Relaxed structures: Fm-3m PbS(110) on I4/mmm Bi2O2Se(103)

4 cells of PbS(110) on 3 of Bi2O2Se(103), with [1-11] along [3-3-1]; the film is strained by +0.4% and −2.0% in the plane and +0.2% along its normal. The learned potential PET-MAD placed the film on the substrate, for up to three pairs of terminations. DFT then relaxed up to 6 Å on each side of the interface, with the rest of the substrate held and the rest of the film rigid, and the same atoms of each slab alone.

The strained slab of Fm-3m PbS(110) alone (44 Pb and 44 S atoms), relaxed in r2SCAN+rVV10:
88
Lattice="-5.8267 -8.4443 0 5.8267 -8.4443 0 0 0 34.56" pbc="T T F"
Pb -1.163 -11.668 6.846
Pb -0.856 -7.447 6.846
Pb 4.97 -7.446 6.845
Pb -1.163 -3.224 6.846
S 1.952 -11.667 6.955
S -3.97 -7.445 6.954
S 1.857 -7.445 6.955
S 1.952 -3.223 6.953
S -1.007 -13.779 8.674
S -1.008 -9.557 8.675
S 4.818 -9.556 8.674
S -1.007 -5.336 8.675
Pb 1.905 -13.779 8.781
Pb -3.922 -9.557 8.78
Pb 1.904 -9.556 8.782
Pb 1.906 -5.334 8.78
Pb -0.977 -11.668 11.062
S 1.853 -11.669 11.107
S -3.875 -7.446 11.106
Pb -1.044 -7.447 11.061
S 1.952 -7.446 11.106
Pb 4.782 -7.446 11.061
Pb -0.977 -3.224 11.062
S 1.853 -3.224 11.107
S -1.013 -13.78 13.079
Pb 1.901 -13.78 13.079
Pb -3.926 -9.558 13.079
S -1.013 -9.558 13.079
Pb 1.901 -9.558 13.079
S 4.814 -9.558 13.079
S -1.013 -5.335 13.079
Pb 1.901 -5.335 13.079
Pb -1.013 -11.669 15.184
S 1.901 -11.669 15.184
S -3.926 -7.447 15.184
Pb -1.013 -7.446 15.184
S 1.901 -7.446 15.184
Pb 4.814 -7.446 15.184
Pb -1.013 -3.224 15.184
S 1.901 -3.224 15.184
S -1.013 -13.78 17.29
Pb 1.901 -13.78 17.29
Pb -3.926 -9.558 17.29
S -1.013 -9.558 17.29
Pb 1.901 -9.558 17.29
S 4.814 -9.558 17.29
S -1.013 -5.335 17.29
Pb 1.901 -5.335 17.29
Pb -1.013 -11.669 19.396
S 1.901 -11.669 19.396
S -3.926 -7.447 19.396
Pb -1.013 -7.446 19.396
S 1.901 -7.446 19.396
Pb 4.814 -7.446 19.396
Pb -1.013 -3.224 19.396
S 1.901 -3.224 19.396
S -1.013 -13.78 21.502
Pb 1.901 -13.78 21.502
Pb -3.926 -9.558 21.502
S -1.013 -9.558 21.502
Pb 1.901 -9.558 21.502
S 4.814 -9.558 21.502
S -1.013 -5.335 21.502
Pb 1.901 -5.335 21.502
Pb -1.02 -11.667 23.511
S 1.915 -11.669 23.487
S -3.911 -7.446 23.487
Pb -1.02 -7.445 23.511
S 1.915 -7.446 23.487
Pb 4.807 -7.445 23.511
Pb -1.02 -3.223 23.511
S 1.915 -3.224 23.487
Pb 1.901 -13.779 25.84
Pb -3.926 -9.557 25.84
Pb 1.901 -9.557 25.84
Pb 1.901 -5.335 25.84
S -1.014 -13.777 25.904
S -1.014 -9.555 25.904
S 4.813 -9.555 25.904
S -1.014 -5.333 25.904
Pb -0.994 -11.665 27.731
S 1.891 -11.666 27.669
S -3.936 -7.444 27.669
Pb -0.994 -7.442 27.731
S 1.891 -7.444 27.669
Pb 4.832 -7.442 27.731
Pb -0.994 -3.22 27.731
S 1.891 -3.222 27.669
